Relaxed structures from a DFT study of interstitial F at the coincidence interface of C54 TiSi2(001) with Ru(0001)

They can include metastable forms and reference structures, such as a clean host or a free molecule. Learned potentials proposed many of the starting structures, and made any amorphous part.

A periodic cell (FRu48Si56Ti28), relaxed in r2SCAN with the first 24 atoms held:
133
Lattice="9.5153 0 0 4.7153 8.2648 0 -1.969 -2.0813 23.2306" pbc="T T T"
Ru 2.445 -1.379 18.909
Ru 7.202 -1.379 18.909
Ru 4.803 2.753 18.909
Ru 9.56 2.753 18.909
Ru 0.071 0.02 18.952
Ru 4.828 0.02 18.952
Ru 2.451 1.391 18.99
Ru 7.209 1.391 18.99
Ru 2.429 4.152 18.952
Ru 7.186 4.152 18.952
Ru 4.808 5.523 18.99
Ru 9.566 5.523 18.99
Si -0.658 -1.303 20.881
Si 4.1 -1.303 20.881
Si 1.756 -0.006 20.886
Si 6.514 -0.006 20.886
Si 1.7 2.829 20.881
Si 6.458 2.829 20.881
Si 4.114 4.127 20.886
Si 8.872 4.127 20.886
Ti 4.128 1.396 21.057
Ti 8.885 1.396 21.057
Ti 6.485 5.529 21.057
Ti 11.243 5.529 21.057
Si 0.187 0.118 2.004
Si 4.955 0.117 2.01
Ti 2.607 1.509 2.008
Ti 7.361 1.515 2.022
Si 5.02 2.912 2.021
Si 9.765 2.911 2.009
Si 2.547 4.25 2.01
Si 7.301 4.252 2.017
Ti 4.966 5.647 2.027
Ti 9.726 5.64 2.024
Si 7.391 7.038 2.004
Si 12.133 7.044 2.02
Si 3.818 0.845 4.126
Si 8.58 0.858 4.136
Si 1.414 2.24 4.107
Si 6.143 2.204 4.149
Ti 3.786 3.604 4.144
Ti 8.545 3.595 4.144
Si 3.735 6.326 4.145
Si 8.499 6.317 4.137
Ti 6.143 7.707 4.109
Ti 10.901 7.724 4.149
Si 6.194 4.996 4.16
Si 10.949 4.981 4.158
Si 1.196 0.872 6.092
Ti 3.839 -0.538 6.229
Si 3.888 2.224 6.206
Ti 8.537 -0.537 6.267
Si 6.237 0.861 6.276
Si 8.473 2.216 6.276
Ti 6.178 3.615 6.291
Ti 10.936 3.572 6.29
Si 3.848 5.032 6.282
Si 8.583 5.005 6.283
Si 10.889 6.306 6.281
Si 6.162 6.39 6.312
Si 2.647 0.93 7.864
Si 7.337 0.113 8.42
Ti 5.049 1.56 8.443
Ti 9.72 1.563 8.411
Si 7.407 2.974 8.431
Si 4.966 4.261 8.409
Si 9.696 4.251 8.415
Si 4.9 7.052 8.396
Si 9.782 7.076 8.388
Ti 7.373 5.685 8.452
Ti 12.105 5.691 8.459
Si 2.662 3.171 8.554
F 2.617 -0.576 9.576
Ti 2.526 1.426 10.409
Ti 7.316 1.55 10.505
Ti 4.861 5.651 10.506
Ti 9.695 5.658 10.52
Si 0.101 0.167 10.672
Si 5.007 0.172 10.678
Si 4.911 2.816 10.689
Si 9.706 2.812 10.666
Si 7.224 4.232 10.652
Si 2.494 4.27 10.724
Si 12.067 6.989 10.673
Si 7.253 6.647 10.959
Ru 8.77 4.13 12.543
Ru 1.643 0.004 12.571
Ru 6.45 0 12.586
Ru 4 1.368 12.613
Ru 1.667 2.724 12.596
Ru 6.402 2.737 12.638
Ru 4.026 4.135 12.595
Ru 4.005 6.874 12.633
Ru 8.807 6.896 12.643
Ru 8.779 1.362 12.674
Ru 6.341 5.425 12.742
Ru 11.135 5.505 12.672
Ru 2.441 1.366 14.724
Ru 7.195 1.371 14.742
Ru 9.572 2.755 14.745
Ru 9.549 5.495 14.735
Ru 0.069 -0.005 14.766
Ru 4.833 0.02 14.755
Ru 4.805 2.735 14.755
Ru 2.423 4.124 14.752
Ru 7.203 4.11 14.774
Ru 4.766 5.513 14.769
Ru 7.168 6.879 14.756
Ru 11.924 6.876 14.761
Ru -0.718 -1.375 16.828
Ru 4.046 -1.377 16.814
Ru 1.663 0.003 16.814
Ru 6.419 0.001 16.82
Ru 4.013 1.374 16.841
Ru 8.779 1.378 16.84
Ru 1.641 2.749 16.814
Ru 6.399 2.749 16.823
Ru 4.014 4.126 16.818
Ru 8.783 4.131 16.821
Ru 6.377 5.503 16.844
Ru 11.133 5.503 16.843
Si 0.581 -1.956 23.126
Si 5.34 -1.954 23.135
Ti 3.005 -0.57 23.094
Ti 7.763 -0.57 23.093
Si 0.673 0.813 23.122
Si 5.429 0.812 23.125
Si 2.939 2.18 23.135
Si 7.698 2.182 23.131
Ti 5.363 3.559 23.091
Ti 10.121 3.563 23.095
Si 3.028 4.939 23.122
Si 7.785 4.939 23.123

A periodic cell (FRu48Si56Ti28), relaxed in r2SCAN with the first 24 atoms held:
133
Lattice="9.5153 0 0 4.7153 8.2648 0 -1.969 -2.0813 23.2306" pbc="T T T"
Ru 2.445 -1.379 18.909
Ru 7.202 -1.379 18.909
Ru 4.803 2.753 18.909
Ru 9.56 2.753 18.909
Ru 0.071 0.02 18.952
Ru 4.828 0.02 18.952
Ru 2.451 1.391 18.99
Ru 7.209 1.391 18.99
Ru 2.429 4.152 18.952
Ru 7.186 4.152 18.952
Ru 4.808 5.523 18.99
Ru 9.566 5.523 18.99
Si -0.658 -1.303 20.881
Si 4.1 -1.303 20.881
Si 1.756 -0.006 20.886
Si 6.514 -0.006 20.886
Si 1.7 2.829 20.881
Si 6.458 2.829 20.881
Si 4.114 4.127 20.886
Si 8.872 4.127 20.886
Ti 4.128 1.396 21.057
Ti 8.885 1.396 21.057
Ti 6.485 5.529 21.057
Ti 11.243 5.529 21.057
Si 0.199 0.07 2.005
Si 4.945 0.068 2.014
Ti 2.606 1.463 2.022
Ti 7.359 1.469 2.009
Si 5.009 2.864 2.017
Si 9.779 2.862 2.009
Si 2.547 4.202 2.014
Si 7.292 4.207 1.998
Ti 4.957 5.603 2.026
Ti 9.716 5.596 2.026
Si 7.379 6.994 2.023
Si 12.134 6.995 2.016
Si 8.55 0.739 4.11
Si 3.819 0.768 4.148
Si 1.382 2.116 4.135
Si 6.145 2.129 4.127
Ti 3.774 3.513 4.149
Ti 8.532 3.53 4.108
Si 6.18 4.919 4.139
Si 10.942 4.912 4.144
Ti 6.13 7.644 4.144
Ti 10.889 7.632 4.143
Si 8.485 6.241 4.159
Si 3.731 6.258 4.159
Si 8.778 2.11 6.098
Si 6.078 0.745 6.197
Ti 6.135 3.511 6.233
Si 1.497 0.763 6.274
Si 3.735 2.11 6.279
Ti 10.953 3.514 6.264
Si 3.801 4.931 6.277
Si 8.526 4.85 6.306
Si 6.107 6.233 6.286
Si 10.84 6.205 6.289
Ti 8.51 7.625 6.29
Ti 13.266 7.67 6.29
Si 7.322 2 7.857
Si 2.561 -0.012 8.422
Ti 4.921 1.393 8.443
Ti 9.77 1.401 8.421
Si 2.634 2.851 8.422
Si 4.907 4.151 8.384
Si 9.786 4.179 8.387
Si 4.993 6.973 8.419
Si 9.716 6.964 8.421
Ti 7.316 5.538 8.454
Ti 12.102 5.529 8.462
Si 7.327 -0.229 8.555
F 7.368 3.53 9.563
Ti 7.285 1.505 10.41
Ti 2.535 1.423 10.495
Ti 4.841 5.567 10.51
Ti 9.661 5.562 10.509
Si 0.118 0.077 10.668
Si 4.895 0.085 10.683
Si 4.871 2.744 10.694
Si 9.751 2.738 10.68
Si 2.489 4.187 10.685
Si 7.257 6.93 10.655
Si 12.025 6.882 10.728
Si 7.229 4.493 10.975
Ru 1.662 0.028 12.581
Ru 6.43 0.048 12.561
Ru 8.758 1.403 12.603
Ru 1.672 2.767 12.626
Ru 6.404 2.777 12.593
Ru 8.824 4.147 12.616
Ru 4.017 4.17 12.606
Ru 4.015 6.908 12.628
Ru 8.762 6.9 12.599
Ru 4.016 1.4 12.665
Ru 11.131 5.521 12.67
Ru 6.322 5.606 12.77
Ru 4.831 0.02 14.749
Ru 2.434 1.394 14.736
Ru 7.199 1.402 14.718
Ru 9.552 5.537 14.741
Ru 0.068 0.037 14.753
Ru 4.81 2.774 14.757
Ru 9.57 2.752 14.752
Ru 2.428 4.158 14.765
Ru 7.189 4.152 14.762
Ru 4.758 5.523 14.775
Ru 7.182 6.93 14.776
Ru 11.919 6.91 14.75
Ru -0.721 -1.354 16.82
Ru 4.047 -1.362 16.824
Ru 1.66 0.021 16.822
Ru 6.42 0.021 16.814
Ru 4.02 1.386 16.842
Ru 8.77 1.39 16.84
Ru 1.641 2.766 16.821
Ru 6.401 2.762 16.815
Ru 4.015 4.141 16.827
Ru 8.781 4.146 16.815
Ru 6.377 5.523 16.844
Ru 11.133 5.523 16.843
Si 0.572 -1.993 23.138
Si 5.326 -1.994 23.133
Ti 2.995 -0.607 23.094
Ti 7.752 -0.607 23.091
Si 0.66 0.772 23.124
Si 5.42 0.775 23.117
Si 2.929 2.143 23.137
Si 7.686 2.144 23.134
Ti 5.352 3.529 23.091
Ti 10.11 3.525 23.094
Si 3.017 4.902 23.122
Si 7.776 4.903 23.125

A periodic cell (FRu48Si56Ti28), relaxed in r2SCAN with the first 24 atoms held:
133
Lattice="9.5153 0 0 4.7153 8.2648 0 -1.969 -2.0813 23.2306" pbc="T T T"
Ru 2.445 -1.379 18.909
Ru 7.202 -1.379 18.909
Ru 4.803 2.753 18.909
Ru 9.56 2.753 18.909
Ru 0.071 0.02 18.952
Ru 4.828 0.02 18.952
Ru 2.451 1.391 18.99
Ru 7.209 1.391 18.99
Ru 2.429 4.152 18.952
Ru 7.186 4.152 18.952
Ru 4.808 5.523 18.99
Ru 9.566 5.523 18.99
Si -0.658 -1.303 20.881
Si 4.1 -1.303 20.881
Si 1.756 -0.006 20.886
Si 6.514 -0.006 20.886
Si 1.7 2.829 20.881
Si 6.458 2.829 20.881
Si 4.114 4.127 20.886
Si 8.872 4.127 20.886
Ti 4.128 1.396 21.057
Ti 8.885 1.396 21.057
Ti 6.485 5.529 21.057
Ti 11.243 5.529 21.057
Si 0.182 0.102 2.016
Si 4.962 0.092 2.013
Ti 2.608 1.491 2.029
Ti 7.367 1.498 2.03
Si 5.019 2.89 2.021
Si 9.783 2.888 2.015
Si 2.547 4.232 2.014
Si 7.303 4.236 2.007
Ti 4.958 5.627 2.025
Ti 9.721 5.623 2.015
Si 7.368 7.026 2.011
Si 12.129 7.025 2.026
Si 3.834 0.789 4.131
Ti 8.536 3.549 4.122
Ti 3.782 3.559 4.139
Si 10.937 4.947 4.148
Si 6.181 4.96 4.142
Si 3.728 6.301 4.146
Si 8.497 6.311 4.119
Ti 6.133 7.696 4.142
Si 8.586 0.826 4.157
Si 1.384 2.166 4.156
Si 6.134 2.165 4.152
Ti 10.896 7.681 4.17
Si 3.814 2.113 6.214
Si 8.529 5.012 6.155
Si 1.471 0.829 6.284
Si 6.252 0.844 6.283
Si 8.568 2.212 6.303
Ti 6.19 3.582 6.275
Ti 10.95 3.553 6.294
Si 3.82 4.968 6.264
Si 10.818 6.221 6.322
Si 6.087 6.312 6.265
Ti 8.531 7.677 6.289
Ti 13.282 7.702 6.269
Si 2.892 2.789 8.305
Si 2.597 0.062 8.422
Si 7.381 0.094 8.416
Ti 5.008 1.493 8.447
Si 7.285 2.772 8.358
Si 4.953 4.211 8.401
Ti 7.223 5.663 8.422
Si 4.969 7.081 8.424
Si 9.892 7.222 8.446
Ti 9.757 1.46 8.463
Ti 12.165 5.656 8.45
Si 10.418 3.84 8.767
F 8.921 4.739 8.834
Ti 2.55 1.515 10.493
Ti 7.307 1.536 10.505
Ti 4.835 5.633 10.478
Ti 9.634 5.689 10.541
Si 0.137 0.113 10.688
Si 4.885 0.171 10.694
Si 4.918 2.809 10.688
Si 2.473 4.278 10.721
Si 7.249 6.946 10.679
Si 12.042 6.97 10.692
Si 9.689 2.697 10.781
Si 7.08 4.242 10.759
Ru 8.763 4.151 12.528
Ru 1.668 0.017 12.581
Ru 6.424 0.023 12.578
Ru 6.395 2.742 12.645
Ru 1.669 2.752 12.636
Ru 4.03 4.153 12.598
Ru 4.013 6.886 12.623
Ru 8.761 6.897 12.604
Ru 4.009 1.382 12.663
Ru 8.763 1.357 12.68
Ru 6.352 5.527 12.687
Ru 11.13 5.512 12.652
Ru 2.435 1.376 14.743
Ru 7.188 1.378 14.745
Ru 9.562 2.765 14.745
Ru 4.784 5.516 14.745
Ru 9.543 5.512 14.726
Ru 0.077 0.006 14.767
Ru 4.83 0.009 14.754
Ru 4.804 2.755 14.766
Ru 2.431 4.144 14.757
Ru 7.19 4.142 14.753
Ru 7.17 6.895 14.757
Ru 11.924 6.894 14.752
Ru -0.718 -1.374 16.818
Ru 4.043 -1.374 16.815
Ru 1.664 0.006 16.821
Ru 6.418 0.005 16.82
Ru 4.018 1.378 16.843
Ru 8.776 1.384 16.841
Ru 1.64 2.761 16.817
Ru 6.401 2.759 16.819
Ru 4.017 4.139 16.822
Ru 8.777 4.141 16.813
Ru 6.379 5.514 16.843
Ru 11.13 5.513 16.838
Si 0.577 -1.965 23.134
Si 5.336 -1.968 23.139
Ti 3.002 -0.586 23.096
Ti 7.758 -0.586 23.093
Si 0.667 0.794 23.126
Si 5.424 0.793 23.124
Si 2.936 2.165 23.136
Si 7.693 2.161 23.131
Ti 5.358 3.549 23.094
Ti 10.117 3.548 23.096
Si 3.025 4.931 23.127
Si 7.783 4.927 23.123

A periodic cell (FRu48Si56Ti28), relaxed in r2SCAN with the first 24 atoms held:
133
Lattice="9.5153 0 0 4.7153 8.2648 0 -1.969 -2.0813 23.2306" pbc="T T T"
Ru 2.445 -1.379 18.909
Ru 7.202 -1.379 18.909
Ru 4.803 2.753 18.909
Ru 9.56 2.753 18.909
Ru 0.071 0.02 18.952
Ru 4.828 0.02 18.952
Ru 2.451 1.391 18.99
Ru 7.209 1.391 18.99
Ru 2.429 4.152 18.952
Ru 7.186 4.152 18.952
Ru 4.808 5.523 18.99
Ru 9.566 5.523 18.99
Si -0.658 -1.303 20.881
Si 4.1 -1.303 20.881
Si 1.756 -0.006 20.886
Si 6.514 -0.006 20.886
Si 1.7 2.829 20.881
Si 6.458 2.829 20.881
Si 4.114 4.127 20.886
Si 8.872 4.127 20.886
Ti 4.128 1.396 21.057
Ti 8.885 1.396 21.057
Ti 6.485 5.529 21.057
Ti 11.243 5.529 21.057
Si 0.184 0.094 2.012
Si 4.935 0.092 2.011
Ti 2.592 1.489 2.028
Ti 7.35 1.489 2.016
Si 5.004 2.886 2.014
Si 9.763 2.888 2.022
Si 2.535 4.231 2.011
Si 7.289 4.228 2.014
Ti 4.95 5.622 2.013
Ti 9.705 5.622 2.027
Si 7.361 7.019 2.024
Si 12.107 7.024 2.004
Si 3.817 0.798 4.144
Si 8.568 0.817 4.129
Si 6.121 2.151 4.132
Ti 3.764 3.55 4.135
Ti 8.518 3.557 4.143
Si 10.925 4.948 4.148
Si 6.163 4.96 4.141
Si 3.717 6.325 4.096
Ti 10.88 7.683 4.145
Si 1.363 2.157 4.151
Si 8.478 6.294 4.152
Ti 6.122 7.683 4.158
Si 8.517 2.131 6.245
Ti 6.141 3.536 6.223
Si 3.787 5.05 6.19
Ti 13.243 7.696 6.242
Si 1.434 0.826 6.287
Si 6.187 0.831 6.275
Si 3.717 2.119 6.263
Ti 10.92 3.557 6.273
Si 8.562 4.953 6.269
Si 6.081 6.269 6.32
Si 10.837 6.281 6.281
Ti 8.491 7.683 6.289
Si 4.545 3.959 8.164
Si 7.418 2.825 8.329
Si 2.527 0.038 8.414
Si 7.3 0.065 8.39
Ti 9.694 1.468 8.444
Si 9.669 4.174 8.397
Ti 7.402 5.619 8.44
Ti 12.069 5.603 8.438
Si 9.735 7.042 8.42
Si 4.881 7.134 8.417
Ti 4.942 1.48 8.464
Si 2.471 2.832 8.472
F 5.755 4.664 9.317
Ti 2.46 1.427 10.522
Ti 7.239 1.498 10.466
Ti 9.584 5.597 10.472
Ti 4.658 5.724 10.608
Si 4.847 0.047 10.684
Si 0.088 0.171 10.689
Si 9.649 2.77 10.693
Si 2.417 4.2 10.669
Si 7.242 6.917 10.706
Si 11.883 6.971 10.656
Si 4.843 2.562 10.797
Si 7.463 4.098 10.812
Ru 4.025 4.114 12.517
Ru 1.655 0.016 12.595
Ru 6.421 0.021 12.589
Ru 6.419 2.749 12.628
Ru 1.647 2.753 12.627
Ru 6.399 5.492 12.588
Ru 3.982 6.937 12.588
Ru 8.78 6.878 12.634
Ru 4.001 1.344 12.703
Ru 8.767 1.386 12.667
Ru 8.847 4.149 12.7
Ru 11.121 5.516 12.661
Ru 2.422 1.384 14.75
Ru 7.191 1.381 14.74
Ru 4.801 5.509 14.7
Ru 7.168 6.881 14.741
Ru 0.078 0.01 14.764
Ru 4.839 0 14.774
Ru 9.582 2.74 14.78
Ru 4.81 2.766 14.752
Ru 2.442 4.142 14.752
Ru 7.185 4.151 14.755
Ru 9.568 5.534 14.764
Ru 11.926 6.889 14.758
Ru -0.711 -1.378 16.811
Ru 4.036 -1.373 16.823
Ru 1.664 0 16.82
Ru 6.425 0.008 16.823
Ru 4.02 1.383 16.841
Ru 8.775 1.375 16.848
Ru 1.652 2.764 16.827
Ru 6.402 2.763 16.819
Ru 4.025 4.146 16.81
Ru 8.778 4.141 16.821
Ru 6.372 5.514 16.838
Ru 11.145 5.511 16.848
Si 0.572 -1.973 23.137
Si 5.331 -1.968 23.128
Ti 2.995 -0.589 23.093
Ti 7.753 -0.586 23.095
Si 0.659 0.789 23.127
Si 5.418 0.795 23.125
Si 2.931 2.157 23.131
Si 7.688 2.159 23.136
Ti 5.352 3.544 23.096
Ti 10.111 3.543 23.092
Si 3.018 4.925 23.124
Si 7.776 4.922 23.127

A periodic cell (FRu48Si56Ti28), relaxed in r2SCAN with the first 24 atoms held:
133
Lattice="9.5153 0 0 4.7153 8.2648 0 -1.969 -2.0813 23.2306" pbc="T T T"
Ru 2.445 -1.379 18.909
Ru 7.202 -1.379 18.909
Ru 4.803 2.753 18.909
Ru 9.56 2.753 18.909
Ru 0.071 0.02 18.952
Ru 4.828 0.02 18.952
Ru 2.451 1.391 18.99
Ru 7.209 1.391 18.99
Ru 2.429 4.152 18.952
Ru 7.186 4.152 18.952
Ru 4.808 5.523 18.99
Ru 9.566 5.523 18.99
Si -0.658 -1.303 20.881
Si 4.1 -1.303 20.881
Si 1.756 -0.006 20.886
Si 6.514 -0.006 20.886
Si 1.7 2.829 20.881
Si 6.458 2.829 20.881
Si 4.114 4.127 20.886
Si 8.872 4.127 20.886
Ti 4.128 1.396 21.057
Ti 8.885 1.396 21.057
Ti 6.485 5.529 21.057
Ti 11.243 5.529 21.057
Si 0.183 0.076 2.017
Si 4.943 0.079 2.01
Ti 2.597 1.474 2.015
Ti 7.356 1.474 2.028
Si 5.009 2.873 2.017
Si 9.762 2.872 2.018
Si 2.551 4.207 1.998
Si 7.3 4.212 2.019
Ti 4.956 5.605 2.028
Ti 9.713 5.605 2.013
Si 7.371 7.002 2.021
Si 12.124 7.001 2.018
Si 3.816 0.8 4.128
Si 1.366 2.132 4.13
Si 6.119 2.15 4.144
Ti 3.764 3.527 4.145
Si 10.935 4.891 4.103
Si 3.723 6.264 4.147
Si 8.49 6.25 4.138
Ti 6.131 7.654 4.146
Ti 10.885 7.658 4.141
Si 8.574 0.791 4.153
Ti 8.527 3.526 4.16
Si 6.17 4.916 4.154
Si 1.424 0.811 6.246
Si 10.836 6.158 6.215
Ti 8.518 7.681 6.214
Si 6.225 0.834 6.257
Si 3.745 2.114 6.276
Si 8.506 2.117 6.3
Ti 6.158 3.525 6.293
Ti 10.926 3.514 6.25
Si 3.811 4.93 6.273
Si 8.562 4.928 6.305
Si 6.094 6.252 6.274
Ti 13.247 7.654 6.272
Si 10.193 7.309 8.171
Si 2.517 0.081 8.324
Si 2.632 2.842 8.413
Si 7.39 2.876 8.434
Si 9.767 3.981 8.437
Si 4.893 4.13 8.409
Ti 7.231 5.557 8.443
Ti 12.112 5.581 8.447
Si 4.98 6.993 8.402
Si 7.537 0.11 8.492
Ti 4.979 1.446 8.466
Ti 9.769 1.428 8.451
F 8.965 6.432 9.024
Ti 2.536 1.387 10.489
Ti 7.299 1.493 10.542
Ti 4.83 5.567 10.477
Ti 9.713 5.446 10.607
Si 0.125 0.058 10.689
Si 9.698 2.677 10.701
Si 4.902 2.792 10.69
Si 2.535 4.152 10.663
Si 7.201 4.237 10.69
Si 12.006 6.927 10.677
Si 4.921 0.229 10.765
Si 7.073 6.91 10.791
Ru 8.765 6.919 12.52
Ru 6.442 0.028 12.614
Ru 1.644 0.056 12.644
Ru 1.67 2.76 12.611
Ru 6.404 2.767 12.635
Ru 8.772 4.128 12.551
Ru 4.026 4.161 12.594
Ru 4.01 6.892 12.615
Ru 4.008 1.424 12.692
Ru 8.779 1.377 12.669
Ru 6.354 5.513 12.685
Ru 11.156 5.527 12.652
Ru 4.826 0.01 14.743
Ru 7.195 1.394 14.744
Ru 9.572 2.771 14.746
Ru 4.787 5.524 14.746
Ru 9.545 5.529 14.71
Ru 7.178 6.898 14.747
Ru 0.063 0.016 14.776
Ru 2.431 1.401 14.754
Ru 4.812 2.775 14.775
Ru 2.431 4.15 14.758
Ru 7.193 4.152 14.763
Ru 11.926 6.898 14.76
Ru -0.717 -1.37 16.825
Ru 4.044 -1.37 16.812
Ru 1.665 0.01 16.821
Ru 6.415 0.011 16.819
Ru 4.02 1.38 16.845
Ru 8.776 1.391 16.843
Ru 1.639 2.769 16.824
Ru 6.405 2.767 16.822
Ru 4.016 4.149 16.821
Ru 8.781 4.147 16.813
Ru 6.379 5.518 16.846
Ru 11.129 5.519 16.838
Si 0.571 -1.989 23.136
Si 5.33 -1.984 23.138
Ti 2.994 -0.6 23.094
Ti 7.751 -0.602 23.096
Si 0.659 0.775 23.119
Si 5.416 0.779 23.128
Si 2.93 2.15 23.136
Si 7.687 2.146 23.134
Ti 5.353 3.531 23.096
Ti 10.109 3.533 23.092
Si 3.017 4.911 23.127
Si 7.775 4.913 23.122

A periodic cell (FRu48Si56Ti28), relaxed in r2SCAN with the first 24 atoms held:
133
Lattice="9.5153 0 0 4.7153 8.2648 0 -1.969 -2.0813 23.2306" pbc="T T T"
Ru 2.445 -1.379 18.909
Ru 7.202 -1.379 18.909
Ru 4.803 2.753 18.909
Ru 9.56 2.753 18.909
Ru 0.071 0.02 18.952
Ru 4.828 0.02 18.952
Ru 2.451 1.391 18.99
Ru 7.209 1.391 18.99
Ru 2.429 4.152 18.952
Ru 7.186 4.152 18.952
Ru 4.808 5.523 18.99
Ru 9.566 5.523 18.99
Si -0.658 -1.303 20.881
Si 4.1 -1.303 20.881
Si 1.756 -0.006 20.886
Si 6.514 -0.006 20.886
Si 1.7 2.829 20.881
Si 6.458 2.829 20.881
Si 4.114 4.127 20.886
Si 8.872 4.127 20.886
Ti 4.128 1.396 21.057
Ti 8.885 1.396 21.057
Ti 6.485 5.529 21.057
Ti 11.243 5.529 21.057
Si 0.179 0.095 2.006
Si 4.941 0.093 2.015
Ti 2.596 1.483 2.027
Ti 7.351 1.489 2.029
Si 5 2.89 2.021
Si 9.774 2.881 2.015
Si 2.546 4.223 2.018
Si 7.299 4.225 2.009
Ti 4.956 5.622 2.019
Ti 9.717 5.618 2.022
Si 7.371 7.014 2.01
Si 12.127 7.017 2.021
Si 1.37 2.152 4.146
Si 6.123 2.186 4.137
Ti 8.535 3.543 4.133
Si 6.174 4.949 4.141
Si 10.94 4.943 4.142
Si 3.732 6.292 4.146
Si 8.488 6.285 4.134
Ti 6.133 7.689 4.12
Ti 10.887 7.681 4.145
Si 3.82 0.81 4.152
Si 8.575 0.813 4.15
Ti 3.769 3.556 4.165
Si 6.155 0.857 6.231
Si 8.588 4.925 6.232
Si 6.111 6.27 6.207
Si 1.389 0.789 6.274
Si 3.71 2.137 6.286
Si 8.486 2.151 6.282
Ti 10.904 3.541 6.261
Ti 6.134 3.57 6.289
Si 3.838 5.008 6.306
Si 10.86 6.27 6.275
Ti 8.482 7.659 6.273
Ti 13.252 7.692 6.282
Si 2.654 0.21 8.329
Si 7.113 0.166 8.329
Ti 4.952 1.478 8.445
Si 2.562 2.868 8.429
Si 7.336 2.915 8.425
Si 4.748 4.017 8.421
Si 9.704 4.135 8.408
Ti 7.508 5.58 8.39
Si 9.736 7.044 8.415
Ti 9.704 1.483 8.461
Ti 12.036 5.585 8.467
Si 4.354 7.307 8.646
F 5.835 6.401 9.04
Ti 2.472 1.404 10.482
Ti 7.231 1.49 10.496
Ti 9.598 5.585 10.465
Ti 4.695 5.546 10.569
Si 4.88 0.114 10.683
Si 4.887 2.743 10.701
Si 9.635 2.781 10.69
Si 2.384 4.186 10.689
Si 7.227 4.223 10.685
Si 11.926 6.916 10.707
Si 0.077 0.197 10.776
Si 7.452 7.002 10.803
Ru 1.667 0.026 12.612
Ru 6.415 0.029 12.594
Ru 1.649 2.755 12.613
Ru 6.407 2.755 12.621
Ru 4.009 4.13 12.567
Ru 8.784 4.155 12.587
Ru 6.381 5.546 12.584
Ru 3.988 6.896 12.595
Ru 4.002 1.382 12.66
Ru 8.746 1.404 12.681
Ru 11.111 5.513 12.675
Ru 8.817 6.886 12.706
Ru 2.43 1.39 14.738
Ru 7.183 1.388 14.744
Ru 7.182 4.156 14.74
Ru 4.8 5.519 14.713
Ru 0.069 0.009 14.763
Ru 4.84 0.031 14.775
Ru 4.811 2.761 14.755
Ru 9.571 2.766 14.762
Ru 2.431 4.142 14.757
Ru 9.557 5.499 14.759
Ru 7.164 6.888 14.751
Ru 11.927 6.897 14.756
Ru -0.713 -1.376 16.813
Ru 4.042 -1.371 16.82
Ru 1.663 0.006 16.819
Ru 6.425 0.01 16.826
Ru 4.016 1.387 16.843
Ru 8.776 1.381 16.841
Ru 1.645 2.763 16.822
Ru 6.401 2.768 16.819
Ru 4.021 4.144 16.812
Ru 8.769 4.139 16.82
Ru 6.375 5.515 16.837
Ru 11.14 5.513 16.845
Si 0.575 -1.972 23.134
Si 5.331 -1.973 23.137
Ti 2.997 -0.588 23.096
Ti 7.755 -0.59 23.092
Si 0.662 0.788 23.127
Si 5.42 0.787 23.126
Si 2.931 2.158 23.134
Si 7.689 2.155 23.136
Ti 5.355 3.541 23.093
Ti 10.112 3.542 23.096
Si 3.02 4.922 23.122
Si 7.778 4.922 23.126
